Relaxed structures from a DFT study of these cases:
- a 2-atom Cu cluster on α-cristobalite SiO2(101) with 4.9 NH2 per nm²
- a single Cu adatom on α-cristobalite SiO2(101) with 4.9 NH2 per nm²
- a 3-atom Cu cluster on α-cristobalite SiO2(101) with 4.9 NH2 per nm²
- a 4-atom Cu cluster on α-cristobalite SiO2(101) with 4.9 NH2 per nm²
- a 5-atom Cu cluster on α-cristobalite SiO2(101) with 4.9 NH2 per nm²
- a 6-atom Cu cluster on α-cristobalite SiO2(101) with 4.9 NH2 per nm²

They can include metastable forms and reference structures, such as a clean host or a free molecule. Learned potentials proposed many of the starting structures, and made any amorphous part.

A slab (Cu5H24N8O56Si32, net moment 1 μB), relaxed in r2SCAN+rVV10 with the first 40 atoms held:
125
Lattice="12.8567 0 0 -2.0524 12.6918 0 0 0 27.6" pbc="T T F"
H 7.08 2.814 2
H 3.353 5.987 2
H -0.375 9.16 2
H 8.755 12.333 2
H 1.73 0.184 2.474
H 10.859 3.357 2.474
H 7.132 6.53 2.474
H 3.405 9.703 2.474
O 5.86 1.102 3.332
O 2.133 4.275 3.332
O 11.262 7.448 3.332
O 7.535 10.621 3.332
Si 6.589 2.542 3.355
Si 2.862 5.715 3.355
Si -0.866 8.888 3.355
Si 8.264 12.061 3.355
Si 2.254 0.294 3.843
O 9.267 0.518 3.774
Si 11.383 3.467 3.843
O 5.539 3.691 3.774
Si 7.656 6.64 3.843
O 1.812 6.864 3.774
Si 3.929 9.813 3.843
O 10.941 10.037 3.774
O 0 2.816 3.898
O 9.129 5.989 3.898
O 5.402 9.162 3.898
O 1.675 12.335 3.898
Si 5.232 0.017 4.345
O 2.383 1.84 4.29
Si 1.505 3.19 4.345
O 11.512 5.013 4.29
Si 10.634 6.363 4.345
O 7.785 8.186 4.29
Si 6.907 9.536 4.345
O 4.058 11.359 4.29
O 7.806 2.578 4.414
O 4.078 5.75 4.414
O 0.351 8.923 4.414
O 9.48 12.096 4.414
Si 9.103 1.72 4.849
Si 1.649 8.068 4.833
O 10.409 2.672 4.866
Si 5.378 4.892 4.855
O 6.68 5.849 4.864
O 2.954 9.02 4.866
Si 10.778 11.237 4.854
O -0.774 12.191 4.866
O 5.285 0.656 5.824
O 1.483 3.816 5.843
O 10.685 7.004 5.817
O 6.94 10.165 5.833
O 8.894 1.147 6.343
O 1.423 7.461 6.304
O 5.205 4.318 6.356
O 10.596 10.657 6.357
Si 4.726 0.366 7.305
O 0.237 2.068 7.345
Si 0.975 3.507 7.346
O 9.398 5.274 7.314
Si 10.131 6.713 7.296
O 5.706 8.416 7.343
Si 6.415 9.864 7.326
O 1.972 11.6 7.292
O 3.659 1.505 7.699
O 3.592 6.946 7.738
O 9.087 7.874 7.686
Si 9.503 1.273 7.835
Si 2.116 7.581 7.754
Si -1.647 10.782 7.848
O 5.355 11.002 7.761
O 10.975 0.613 7.886
O 7.297 3.805 7.929
Si 5.811 4.43 7.854
O -0.089 4.612 7.873
O -0.147 10.195 7.91
O 2.252 9.135 8.191
O 9.648 2.812 8.319
O 11.371 6.768 8.33
Si 5.047 7.33 8.349
Si 1.386 10.491 8.32
O 5.942 0.421 8.37
Si 12.474 0.992 8.383
O 2.225 3.553 8.364
Si 8.81 4.2 8.377
O 5.922 5.968 8.351
O 7.645 9.93 8.373
O -1.575 12.312 8.353
O 8.522 0.477 8.844
Si 3.509 2.676 8.821
O 4.842 3.599 8.849
Si -0.2 5.93 8.817
O 1.189 6.737 8.76
Si 8.894 9.009 8.83
Si 5.16 12.213 8.817
O 10.263 9.92 8.866
N 9.015 4.874 9.931
N 5.022 7.961 9.938
N -0.254 1.615 9.968
N 1.599 11.047 9.961
H 8.755 5.848 10.064
H 4.302 8.652 10.128
H 12.078 2.458 10.165
H 2.597 11.161 10.177
H 1.148 11.936 10.172
N 8.583 8.321 10.347
N 4.784 11.523 10.335
N 3.262 2.003 10.361
N -0.477 5.612 10.508
H 2.298 1.879 10.646
H 5.352 10.737 10.628
H 12.472 0.956 10.726
H 8.717 4.333 10.731
H 11.42 5.323 10.692
H 4.97 7.271 10.677
H 7.642 8.411 10.708
Cu -1.465 9.36 10.728
H 0.165 4.967 10.957
H 3.827 2.313 11.135
H 9.282 8.363 11.086
Cu 0.881 9.573 11.083
H 4.657 12.144 11.122
Cu -0.091 7.459 11.278
Cu 1.569 8.169 12.835
Cu -0.611 9.122 12.887

A slab (Cu5H24N8O56Si32, net moment 1 μB), relaxed in PBEsol with the first 40 atoms held:
125
Lattice="12.8567 0 0 -2.0524 12.6918 0 0 0 27.6" pbc="T T F"
H 7.08 2.814 2
H 3.353 5.987 2
H -0.375 9.16 2
H 8.755 12.333 2
H 1.73 0.184 2.474
H 10.859 3.357 2.474
H 7.132 6.53 2.474
H 3.405 9.703 2.474
O 5.86 1.102 3.332
O 2.133 4.275 3.332
O 11.262 7.448 3.332
O 7.535 10.621 3.332
Si 6.589 2.542 3.355
Si 2.862 5.715 3.355
Si -0.866 8.888 3.355
Si 8.264 12.061 3.355
Si 2.254 0.294 3.843
O 9.267 0.518 3.774
Si 11.383 3.467 3.843
O 5.539 3.691 3.774
Si 7.656 6.64 3.843
O 1.812 6.864 3.774
Si 3.929 9.813 3.843
O 10.941 10.037 3.774
O 0 2.816 3.898
O 9.129 5.989 3.898
O 5.402 9.162 3.898
O 1.675 12.335 3.898
Si 5.232 0.017 4.345
O 2.383 1.84 4.29
Si 1.505 3.19 4.345
O 11.512 5.013 4.29
Si 10.634 6.363 4.345
O 7.785 8.186 4.29
Si 6.907 9.536 4.345
O 4.058 11.359 4.29
O 7.806 2.578 4.414
O 4.078 5.75 4.414
O 0.351 8.923 4.414
O 9.48 12.096 4.414
Si 9.106 1.717 4.868
O 10.413 2.677 4.883
Si 5.378 4.892 4.865
O 6.691 5.844 4.883
Si 1.655 8.066 4.859
O 2.961 9.022 4.881
Si 10.785 11.239 4.854
O -0.771 12.202 4.88
O 5.282 0.649 5.831
O 10.643 6.995 5.835
O 6.974 10.151 5.844
O 1.463 3.807 5.859
O 10.61 10.631 6.342
O 8.919 1.156 6.383
O 5.154 4.355 6.381
O 1.473 7.48 6.359
Si 4.696 0.405 7.319
Si 10.085 6.723 7.322
Si 6.379 9.909 7.328
O 1.854 11.684 7.35
Si 0.951 3.566 7.382
O 9.382 5.266 7.391
O 5.662 8.458 7.37
O 0.155 2.158 7.454
O 3.677 1.617 7.654
O 9.004 7.862 7.731
O 5.329 11.093 7.655
Si 2.102 7.671 7.849
Si -1.629 10.794 7.837
Si 9.497 1.261 7.902
O 7.242 3.819 7.91
Si 5.757 4.476 7.886
O -0.078 4.735 7.875
O 10.976 0.615 8.006
O 3.563 6.984 7.959
O -0.165 10.128 7.966
O 2.243 9.223 8.273
O -1.506 12.35 8.265
O 5.911 0.437 8.393
O 9.62 2.812 8.4
O 2.198 3.615 8.412
Si 8.742 4.177 8.415
O 5.914 6.01 8.41
O 11.319 6.858 8.363
O 7.579 9.972 8.436
Si 1.343 10.573 8.428
Si 12.499 0.99 8.463
Si 5.061 7.405 8.456
Si 3.484 2.713 8.847
Si 8.883 9.083 8.798
O 10.201 10.012 8.822
Si 5.128 12.209 8.833
O 8.51 0.461 8.915
O 4.809 3.663 8.924
Si -0.241 6.023 8.852
O 1.112 6.895 8.879
N 8.818 4.81 10.025
N 5.225 8.104 10.006
N 1.579 11.179 10.002
N -0.133 1.457 10.097
H 5.045 9.117 10.087
H 8.04 5.443 10.236
H 1.282 12.144 10.193
N 3.191 1.969 10.347
N 4.831 11.427 10.321
H 8.878 7.397 10.422
N 8.712 8.412 10.417
H 12.141 2.216 10.454
N -0.642 5.69 10.531
H 3.825 11.312 10.521
H 2.208 1.845 10.61
H 11.252 5.325 10.619
H 8.819 4.086 10.748
H 12.718 0.677 10.774
H 4.782 7.625 10.792
H 7.769 8.569 10.803
H 1.307 10.555 10.784
H 0.004 5.078 11.04
H 3.798 2.124 11.147
H 5.342 11.724 11.15
Cu -0.608 7.494 11.422
Cu 10.248 9.098 11.463
Cu 1.401 8.438 12.256
Cu -0.546 9.626 12.339
Cu 10.663 11.216 12.414

A slab (Cu5H24N8O56Si32, net moment 1 μB), relaxed in rev-vdW-DF2 with the first 40 atoms held:
125
Lattice="12.8567 0 0 -2.0524 12.6918 0 0 0 27.6" pbc="T T F"
H 7.08 2.814 2
H 3.353 5.987 2
H -0.375 9.16 2
H 8.755 12.333 2
H 1.73 0.184 2.474
H 10.859 3.357 2.474
H 7.132 6.53 2.474
H 3.405 9.703 2.474
O 5.86 1.102 3.332
O 2.133 4.275 3.332
O 11.262 7.448 3.332
O 7.535 10.621 3.332
Si 6.589 2.542 3.355
Si 2.862 5.715 3.355
Si -0.866 8.888 3.355
Si 8.264 12.061 3.355
Si 2.254 0.294 3.843
O 9.267 0.518 3.774
Si 11.383 3.467 3.843
O 5.539 3.691 3.774
Si 7.656 6.64 3.843
O 1.812 6.864 3.774
Si 3.929 9.813 3.843
O 10.941 10.037 3.774
O 0 2.816 3.898
O 9.129 5.989 3.898
O 5.402 9.162 3.898
O 1.675 12.335 3.898
Si 5.232 0.017 4.345
O 2.383 1.84 4.29
Si 1.505 3.19 4.345
O 11.512 5.013 4.29
Si 10.634 6.363 4.345
O 7.785 8.186 4.29
Si 6.907 9.536 4.345
O 4.058 11.359 4.29
O 7.806 2.578 4.414
O 4.078 5.75 4.414
O 0.351 8.923 4.414
O 9.48 12.096 4.414
Si 9.104 1.714 4.872
O 10.414 2.677 4.893
Si 5.376 4.889 4.869
O 6.691 5.844 4.894
Si 1.653 8.063 4.864
O 2.963 9.021 4.891
Si 10.783 11.236 4.86
O -0.768 12.2 4.89
O 5.281 0.66 5.833
O 10.648 7.002 5.839
O 6.968 10.16 5.847
O 1.484 3.821 5.855
O 10.595 10.619 6.347
O 8.9 1.131 6.377
O 5.141 4.32 6.373
O 1.46 7.456 6.358
Si 4.695 0.391 7.322
Si 10.088 6.71 7.326
Si 6.378 9.903 7.335
O 1.88 11.648 7.329
O 0.184 2.118 7.401
Si 0.956 3.546 7.369
O 9.386 5.246 7.371
O 5.673 8.44 7.368
O 3.65 1.579 7.685
O 8.998 7.841 7.75
O 5.312 11.071 7.686
Si 2.113 7.626 7.843
Si -1.617 10.766 7.836
O 10.994 0.564 7.946
Si 9.517 1.229 7.883
O 7.259 3.758 7.869
Si 5.776 4.43 7.868
O -0.101 4.698 7.853
O 3.577 6.931 7.923
O -0.153 10.084 7.929
O 2.265 9.179 8.278
O -1.477 12.322 8.279
O 5.909 0.432 8.404
Si 12.51 0.963 8.424
O 9.663 2.786 8.372
O 2.189 3.603 8.424
Si 8.756 4.138 8.388
O 5.95 5.971 8.38
O 11.318 6.831 8.381
Si 5.076 7.357 8.432
O 7.585 9.97 8.44
Si 1.357 10.533 8.403
Si -0.239 5.98 8.85
Si 8.885 9.072 8.812
O 10.217 9.987 8.833
O 8.53 0.447 8.914
Si 3.479 2.702 8.864
O 4.824 3.631 8.917
O 1.124 6.844 8.876
Si 5.132 12.211 8.854
N 8.803 4.759 10.006
N 5.209 8.024 10.003
N 1.556 11.147 9.982
N -0.18 1.485 10.052
H 5.002 9.024 10.112
H 8.027 5.39 10.221
H 1.216 12.093 10.18
N 3.2 2.008 10.39
H 12.073 2.243 10.367
H 8.835 7.393 10.449
N 8.714 8.413 10.439
N 4.865 11.471 10.37
N -0.602 5.61 10.531
H 11.306 5.229 10.645
H 3.879 11.342 10.621
H 2.237 1.882 10.7
H 8.814 4.037 10.729
H 12.675 0.734 10.755
H 4.784 7.512 10.777
H 7.791 8.608 10.846
H 1.321 10.514 10.761
H 0.07 5.001 11.009
H 3.864 2.083 11.154
H 5.426 11.75 11.171
Cu -0.56 7.429 11.491
Cu 10.293 9.068 11.525
Cu 1.496 8.351 12.339
Cu -0.476 9.575 12.43
Cu 10.737 11.223 12.471

A slab (Cu5H24N8O56Si32, net moment 1 μB), relaxed in PBEsol with the first 40 atoms held:
125
Lattice="12.8567 0 0 -2.0524 12.6918 0 0 0 27.6" pbc="T T F"
H 7.08 2.814 2
H 3.353 5.987 2
H -0.375 9.16 2
H 8.755 12.333 2
H 1.73 0.184 2.474
H 10.859 3.357 2.474
H 7.132 6.53 2.474
H 3.405 9.703 2.474
O 5.86 1.102 3.332
O 2.133 4.275 3.332
O 11.262 7.448 3.332
O 7.535 10.621 3.332
Si 6.589 2.542 3.355
Si 2.862 5.715 3.355
Si -0.866 8.888 3.355
Si 8.264 12.061 3.355
Si 2.254 0.294 3.843
O 9.267 0.518 3.774
Si 11.383 3.467 3.843
O 5.539 3.691 3.774
Si 7.656 6.64 3.843
O 1.812 6.864 3.774
Si 3.929 9.813 3.843
O 10.941 10.037 3.774
O 0 2.816 3.898
O 9.129 5.989 3.898
O 5.402 9.162 3.898
O 1.675 12.335 3.898
Si 5.232 0.017 4.345
O 2.383 1.84 4.29
Si 1.505 3.19 4.345
O 11.512 5.013 4.29
Si 10.634 6.363 4.345
O 7.785 8.186 4.29
Si 6.907 9.536 4.345
O 4.058 11.359 4.29
O 7.806 2.578 4.414
O 4.078 5.75 4.414
O 0.351 8.923 4.414
O 9.48 12.096 4.414
Si 1.656 8.069 4.841
Si 9.105 1.718 4.867
O 10.415 2.672 4.884
Si 5.38 4.893 4.854
O 6.688 5.848 4.883
O 2.96 9.027 4.88
Si 10.785 11.237 4.865
O -0.769 12.199 4.88
O 1.496 3.823 5.841
O 6.969 10.133 5.849
O 5.205 0.633 5.857
O 10.688 6.968 5.859
O 5.176 4.304 6.349
O 1.457 7.438 6.309
O 8.892 1.157 6.378
O 10.621 10.661 6.373
Si 1 3.499 7.345
O 9.443 5.199 7.346
Si 6.397 9.86 7.338
Si 4.718 0.358 7.384
O 0.299 2.038 7.368
Si 10.145 6.657 7.354
O 5.663 8.417 7.377
O 1.89 11.633 7.442
O 5.34 11.031 7.683
O 7.325 3.75 7.828
Si 5.858 4.426 7.817
O 3.577 6.907 7.829
Si 2.111 7.598 7.782
O 9.073 7.793 7.785
O 11.009 0.597 7.878
Si 9.517 1.232 7.877
O 3.682 1.498 7.907
O -0.09 4.593 7.855
Si -1.631 10.754 7.883
O -0.154 10.107 7.989
O 2.292 9.145 8.201
O 6.004 5.973 8.299
O 5.99 0.411 8.387
Si 12.506 0.967 8.404
O 9.651 2.759 8.437
O 2.259 3.619 8.35
Si 8.798 4.148 8.406
Si 5.054 7.287 8.374
O 7.609 9.909 8.423
O -1.526 12.294 8.409
O 11.329 6.709 8.472
Si 1.377 10.465 8.453
O 1.082 6.839 8.759
Si 5.186 12.164 8.848
O 8.587 0.389 8.909
Si 3.543 2.794 8.883
O 4.929 3.622 8.868
Si -0.194 5.869 8.856
Si 8.891 9.008 8.853
O 10.226 9.937 8.866
N 12.562 1.62 9.999
N 8.852 4.841 9.967
N 5.06 7.82 10.045
H 8.441 5.774 10.064
N 1.636 10.875 10.09
H 11.829 2.312 10.179
H 4.865 8.826 10.175
N 8.542 8.353 10.405
N 4.899 11.417 10.354
N -0.26 5.355 10.534
H 5.98 7.635 10.471
H 1.078 11.621 10.506
N 3.21 2.511 10.57
H -0.116 4.346 10.649
H 3.905 11.233 10.552
H 12.529 0.924 10.747
H 2.262 2.149 10.739
H 1.671 10.061 10.74
H 8.553 4.26 10.75
H 9.332 7.931 10.897
H 11.728 5.609 11.017
Cu 3.634 6.838 11.019
H 8.076 8.997 11.047
H 3.889 1.95 11.093
H 5.377 11.758 11.185
Cu 3.189 4.447 11.308
Cu 1.436 6.111 11.306
Cu 2.095 8.115 12.374
Cu 2.966 5.995 13.106

A slab (Cu5H24N8O56Si32, net moment 1 μB), relaxed in rev-vdW-DF2 with the first 40 atoms held:
125
Lattice="12.8567 0 0 -2.0524 12.6918 0 0 0 27.6" pbc="T T F"
H 7.08 2.814 2
H 3.353 5.987 2
H -0.375 9.16 2
H 8.755 12.333 2
H 1.73 0.184 2.474
H 10.859 3.357 2.474
H 7.132 6.53 2.474
H 3.405 9.703 2.474
O 5.86 1.102 3.332
O 2.133 4.275 3.332
O 11.262 7.448 3.332
O 7.535 10.621 3.332
Si 6.589 2.542 3.355
Si 2.862 5.715 3.355
Si -0.866 8.888 3.355
Si 8.264 12.061 3.355
Si 2.254 0.294 3.843
O 9.267 0.518 3.774
Si 11.383 3.467 3.843
O 5.539 3.691 3.774
Si 7.656 6.64 3.843
O 1.812 6.864 3.774
Si 3.929 9.813 3.843
O 10.941 10.037 3.774
O 0 2.816 3.898
O 9.129 5.989 3.898
O 5.402 9.162 3.898
O 1.675 12.335 3.898
Si 5.232 0.017 4.345
O 2.383 1.84 4.29
Si 1.505 3.19 4.345
O 11.512 5.013 4.29
Si 10.634 6.363 4.345
O 7.785 8.186 4.29
Si 6.907 9.536 4.345
O 4.058 11.359 4.29
O 7.806 2.578 4.414
O 4.078 5.75 4.414
O 0.351 8.923 4.414
O 9.48 12.096 4.414
Si 1.654 8.066 4.849
Si 9.103 1.715 4.871
O 10.416 2.672 4.894
Si 5.378 4.89 4.86
O 6.689 5.848 4.893
O 2.962 9.025 4.89
Si 10.782 11.234 4.869
O -0.768 12.197 4.891
O 1.501 3.83 5.844
O 6.965 10.15 5.849
O 5.221 0.646 5.854
O 10.686 6.979 5.859
O 1.451 7.429 6.318
O 8.884 1.129 6.373
O 5.165 4.283 6.35
O 10.595 10.637 6.369
Si 0.998 3.488 7.346
O 9.447 5.188 7.335
Si 6.395 9.852 7.337
Si 4.714 0.338 7.372
O 0.306 2.018 7.35
Si 10.138 6.657 7.353
O 5.688 8.389 7.355
O 1.907 11.595 7.385
O 5.314 10.999 7.711
O 11.024 0.549 7.849
O 7.336 3.709 7.805
Si 5.864 4.385 7.816
O 3.588 6.879 7.824
Si 2.117 7.571 7.792
O 9.05 7.78 7.795
Si 9.534 1.199 7.864
O 3.651 1.462 7.888
O -0.105 4.573 7.863
O -0.146 10.056 7.925
Si -1.623 10.719 7.868
O 2.304 9.119 8.231
O 6.017 5.936 8.299
O 5.972 0.393 8.401
Si 12.521 0.931 8.382
O 9.687 2.735 8.407
O 2.255 3.602 8.366
Si 8.812 4.115 8.385
Si 5.074 7.26 8.358
O 7.609 9.914 8.425
Si 1.374 10.445 8.414
O -1.491 12.265 8.383
O 11.329 6.713 8.471
O 1.096 6.801 8.774
O 8.594 0.369 8.902
Si 3.536 2.753 8.881
O 4.932 3.574 8.864
Si -0.203 5.855 8.864
Si 8.886 9.003 8.864
O 10.238 9.915 8.872
Si 5.179 12.156 8.863
N 12.562 1.575 9.985
N 8.854 4.792 9.959
N 5.075 7.804 10.029
N 1.572 10.928 10.043
H 8.406 5.704 10.078
H 11.833 2.265 10.177
H 4.858 8.804 10.152
N 8.526 8.357 10.422
N 4.928 11.438 10.393
H 1.01 11.701 10.398
N -0.288 5.34 10.545
H 5.998 7.643 10.456
N 3.227 2.438 10.569
H 3.952 11.251 10.642
H 12.544 0.879 10.732
H 8.589 4.188 10.737
H -0.185 4.326 10.664
H 1.586 10.158 10.734
H 2.289 2.065 10.757
H 9.305 7.91 10.91
H 11.707 5.623 11.023
H 3.925 1.881 11.071
Cu 3.651 6.807 11.078
H 8.079 9.01 11.068
H 5.449 11.779 11.197
Cu 3.216 4.403 11.393
Cu 1.436 6.079 11.383
Cu 2.095 8.121 12.447
Cu 2.994 5.973 13.208

A slab (Cu6H24N8O56Si32), relaxed in r2SCAN+rVV10 with the first 40 atoms held:
126
Lattice="12.8567 0 0 -2.0524 12.6918 0 0 0 27.6" pbc="T T F"
H 7.08 2.814 2
H 3.353 5.987 2
H -0.375 9.16 2
H 8.755 12.333 2
H 1.73 0.184 2.474
H 10.859 3.357 2.474
H 7.132 6.53 2.474
H 3.405 9.703 2.474
O 5.86 1.102 3.332
O 2.133 4.275 3.332
O 11.262 7.448 3.332
O 7.535 10.621 3.332
Si 6.589 2.542 3.355
Si 2.862 5.715 3.355
Si -0.866 8.888 3.355
Si 8.264 12.061 3.355
Si 2.254 0.294 3.843
O 9.267 0.518 3.774
Si 11.383 3.467 3.843
O 5.539 3.691 3.774
Si 7.656 6.64 3.843
O 1.812 6.864 3.774
Si 3.929 9.813 3.843
O 10.941 10.037 3.774
O 0 2.816 3.898
O 9.129 5.989 3.898
O 5.402 9.162 3.898
O 1.675 12.335 3.898
Si 5.232 0.017 4.345
O 2.383 1.84 4.29
Si 1.505 3.19 4.345
O 11.512 5.013 4.29
Si 10.634 6.363 4.345
O 7.785 8.186 4.29
Si 6.907 9.536 4.345
O 4.058 11.359 4.29
O 7.806 2.578 4.414
O 4.078 5.75 4.414
O 0.351 8.923 4.414
O 9.48 12.096 4.414
Si 1.649 8.066 4.84
Si 10.781 11.241 4.835
Si 9.105 1.719 4.852
O 10.407 2.677 4.867
Si 5.376 4.891 4.854
O 6.682 5.845 4.869
O 2.954 9.02 4.868
O -0.773 12.195 4.866
O 5.297 0.645 5.829
O 1.487 3.806 5.848
O 10.636 7.005 5.827
O 6.957 10.148 5.846
O 8.926 1.131 6.344
O 1.447 7.462 6.322
O 10.583 10.618 6.301
O 5.173 4.316 6.35
Si 4.727 0.344 7.305
O 9.441 5.208 7.32
Si 10.128 6.669 7.317
O 5.722 8.381 7.324
Si 6.422 9.836 7.336
O 1.96 11.585 7.282
O 0.222 2.091 7.383
Si 0.993 3.508 7.362
O 3.662 1.488 7.689
Si 9.543 1.22 7.84
O 7.295 3.773 7.841
Si 5.804 4.397 7.839
O 3.601 6.924 7.783
Si 2.135 7.589 7.777
O 9.039 7.755 7.818
O -0.14 10.097 7.793
Si -1.616 10.753 7.768
O 5.357 10.963 7.777
O 11.018 0.576 7.906
O -0.038 4.649 7.882
O 2.277 9.14 8.223
O -1.473 12.295 8.209
O 9.66 2.763 8.337
Si 8.797 4.13 8.345
O 11.388 6.776 8.32
Si 1.352 10.464 8.281
O 5.934 0.377 8.383
Si 12.535 0.939 8.391
O 2.252 3.543 8.372
O 5.927 5.929 8.367
Si 5.075 7.31 8.355
O 7.63 9.886 8.42
O 10.257 9.933 8.737
O 8.545 0.419 8.827
Si 3.52 2.642 8.831
Si -0.181 5.954 8.833
O 1.188 6.801 8.818
Si 8.935 9.022 8.824
Si 5.163 12.183 8.831
O 4.865 3.555 8.851
N 8.885 4.78 9.933
N 5.113 7.985 9.919
N 1.381 11.02 9.927
N -0.124 1.418 10.008
H 4.66 8.885 10.037
H 8.239 5.54 10.113
H 1.122 12 10.056
H 2.307 10.91 10.339
N 3.287 1.946 10.357
H 12.191 2.193 10.364
N 4.8 11.536 10.371
N -0.504 5.695 10.518
N 8.848 8.536 10.483
H 2.338 1.733 10.646
H -0.103 0.66 10.697
H 8.797 4.108 10.684
H 11.433 5.3 10.7
H 4.862 7.389 10.696
H 9.145 7.587 10.682
H 5.547 11.052 10.852
H 0.193 5.184 11.05
H 7.967 8.71 10.953
H 4.352 12.159 11.03
H 3.862 2.2 11.143
Cu 0.142 10.075 11.178
Cu -0.55 7.659 11.286
Cu 10.623 9.507 11.282
Cu -1.389 11.4 12.436
Cu -0.652 9.152 13.08
Cu 0.75 10.95 13.434

A slab (Cu6H24N8O56Si32), relaxed in r2SCAN+rVV10 with the first 40 atoms held:
126
Lattice="12.8567 0 0 -2.0524 12.6918 0 0 0 27.6" pbc="T T F"
H 7.08 2.814 2
H 3.353 5.987 2
H -0.375 9.16 2
H 8.755 12.333 2
H 1.73 0.184 2.474
H 10.859 3.357 2.474
H 7.132 6.53 2.474
H 3.405 9.703 2.474
O 5.86 1.102 3.332
O 2.133 4.275 3.332
O 11.262 7.448 3.332
O 7.535 10.621 3.332
Si 6.589 2.542 3.355
Si 2.862 5.715 3.355
Si -0.866 8.888 3.355
Si 8.264 12.061 3.355
Si 2.254 0.294 3.843
O 9.267 0.518 3.774
Si 11.383 3.467 3.843
O 5.539 3.691 3.774
Si 7.656 6.64 3.843
O 1.812 6.864 3.774
Si 3.929 9.813 3.843
O 10.941 10.037 3.774
O 0 2.816 3.898
O 9.129 5.989 3.898
O 5.402 9.162 3.898
O 1.675 12.335 3.898
Si 5.232 0.017 4.345
O 2.383 1.84 4.29
Si 1.505 3.19 4.345
O 11.512 5.013 4.29
Si 10.634 6.363 4.345
O 7.785 8.186 4.29
Si 6.907 9.536 4.345
O 4.058 11.359 4.29
O 7.806 2.578 4.414
O 4.078 5.75 4.414
O 0.351 8.923 4.414
O 9.48 12.096 4.414
Si 9.103 1.721 4.838
Si 5.375 4.891 4.848
Si 1.649 8.066 4.85
O 10.408 2.674 4.869
O 6.681 5.846 4.867
O 2.954 9.02 4.867
Si 10.781 11.237 4.857
O -0.773 12.194 4.867
O 5.264 0.668 5.815
O 1.547 3.81 5.839
O 10.696 6.993 5.829
O 6.891 10.156 5.846
O 8.883 1.119 6.318
O 5.169 4.299 6.332
O 1.446 7.491 6.344
O 10.607 10.662 6.359
Si 4.689 0.402 7.293
O 0.236 2.095 7.322
Si 0.99 3.526 7.326
O 9.343 5.289 7.28
Si 10.094 6.725 7.298
Si 6.36 9.882 7.348
O 1.93 11.64 7.325
O 5.581 8.467 7.374
O 3.632 1.55 7.682
O -0.058 4.69 7.729
O 9.051 7.899 7.655
O 11.007 0.602 7.821
Si 9.548 1.272 7.781
Si 5.771 4.433 7.827
Si 2.04 7.624 7.843
O 5.329 11.042 7.828
O 7.257 3.79 7.873
O 3.508 6.957 7.928
Si -1.659 10.789 7.864
O -0.172 10.168 7.965
O 9.688 2.832 8.2
O 5.933 0.481 8.328
Si 8.769 4.157 8.283
O 5.915 5.984 8.268
O 2.186 9.169 8.314
O -1.556 12.331 8.348
Si 12.489 1.008 8.359
O 2.175 3.559 8.423
O 11.279 6.742 8.402
Si 5.023 7.33 8.389
O 7.596 9.915 8.387
Si 1.351 10.559 8.387
O 8.579 0.503 8.819
Si 3.487 2.693 8.841
O 4.801 3.637 8.828
Si -0.27 5.874 8.812
O 1.029 6.848 8.839
Si 8.89 9.033 8.813
Si 5.167 12.329 8.798
O 10.219 9.964 8.859
N 12.546 1.664 9.932
N 8.864 4.708 9.935
N 1.585 11.227 9.943
N 5.198 7.88 9.997
H 12.044 2.533 10.083
H 8.587 5.682 10.069
H 1.374 12.214 10.078
H 9.821 4.634 10.287
N -0.609 5.166 10.335
N 8.647 8.304 10.328
H 4.631 8.666 10.285
N 3.318 1.99 10.374
N 4.845 11.999 10.476
H 7.689 8.168 10.629
H 3.9 11.638 10.617
H 12.353 1.038 10.702
H 0.128 4.594 10.73
H 5.164 7.16 10.715
H 1.263 10.7 10.743
H 2.392 1.949 10.776
H 5.511 11.406 10.96
H 4.028 2.214 11.068
H 11.907 5.784 11.06
H 9.249 8.517 11.106
Cu 7.75 3.671 11.204
Cu 7.015 1.195 11.311
Cu 6.175 5.16 12.342
Cu 6.245 2.881 12.71
Cu 8.549 2.221 12.901
Cu 8.075 4.413 13.513
